Relaxed crystal structures

CuIn3Sb2Te2 (C2), relaxed in r2SCAN+rVV10:
{"group": "C2", "cell": {"a": 14.215, "b": 6.391, "c": 6.378, "beta": 116.37}, "sites": [["In", "4c", 0.2494, 0, 0.2689], ["Cu", "2a", 0, 0.5231, 0], ["In", "2b", 0, 0.0321, 0.5], ["Te", "4c", 0.1181, 0.7449, 0.8751], ["Sb", "4c", 0.1135, 0.2816, 0.3324]]}

RbCuZrTe3 (P21/m), relaxed in r2SCAN+rVV10:
{"group": "P2_1/m", "cell": {"a": 9.548, "b": 4.162, "c": 10.349, "beta": 112.87}, "sites": [["Rb", "2e", 0.2335, 0.25, 0.2607], ["Cu", "2e", 0.0859, 0.25, 0.6026], ["Zr", "2e", 0.6954, 0.25, 0.1664], ["Te", "2e", 0.1059, 0.25, 0.8611], ["Te", "2e", 0.5309, 0.25, 0.8532], ["Te", "2e", 0.7838, 0.25, 0.4596]]}

RbCuZrTe3 (Cmcm), relaxed in r2SCAN+rVV10:
{"group": "Cmcm", "cell": {"a": 4.136, "b": 16.151, "c": 10.924}, "sites": [["Rb", "4c", 0, 0.7485, 0.25], ["Cu", "4c", 0, 0.4669, 0.25], ["Zr", "4a", 0, 0, 0], ["Te", "4c", 0, 0.0653, 0.25], ["Te", "8f", 0, 0.3771, 0.0539]]}

CuScSeS (C2/m), relaxed in r2SCAN+rVV10:
{"group": "C2/m", "cell": {"a": 13.905, "b": 3.764, "c": 6.556, "beta": 115.92}, "sites": [["Cu", "4i", 0.0655, 0, 0.3905], ["Sc", "4i", 0.2539, 0, 0.2655], ["Se", "4i", 0.1263, 0, 0.807], ["S", "4i", 0.3664, 0, 0.6957]]}

CuScSeS (P3m1), relaxed in r2SCAN+rVV10:
{"group": "P3m1", "cell": {"a": 3.84, "c": 6.104}, "sites": [["Sc", "1a", 0, 0, 0], ["S", "1b", "1/3", "2/3", 0.208], ["Cu", "1b", "1/3", "2/3", 0.5732], ["Se", "1c", "2/3", "1/3", 0.728]]}

CuScSeS (P3m1), relaxed in r2SCAN+rVV10:
{"group": "P3m1", "cell": {"a": 3.775, "c": 6.165}, "sites": [["Sc", "1a", 0, 0, 0], ["Se", "1b", "1/3", "2/3", 0.2425], ["Cu", "1b", "1/3", "2/3", 0.6299], ["S", "1c", "2/3", "1/3", 0.7527]]}

Tl2Cu2SnS4 (Ibam), relaxed in r2SCAN+rVV10:
{"group": "Ibam", "cell": {"a": 5.271, "b": 11.356, "c": 13.485}, "sites": [["Tl", "8j", 0.2368, 0.3791, 0], ["Cu", "8g", 0, 0.2747, 0.25], ["Sn", "4a", 0, 0, 0.25], ["S", "16k", 0.235, 0.1307, 0.1431]]}

Tl2Cu2SnS4 (Ibam), relaxed in HSEsol:
{"group": "Ibam", "cell": {"a": 5.282, "b": 11.289, "c": 13.393}, "sites": [["Tl", "8j", 0.2372, 0.3787, 0], ["Cu", "8g", 0, 0.2747, 0.25], ["Sn", "4a", 0, 0, 0.25], ["S", "16k", 0.2317, 0.1297, 0.1427]]}
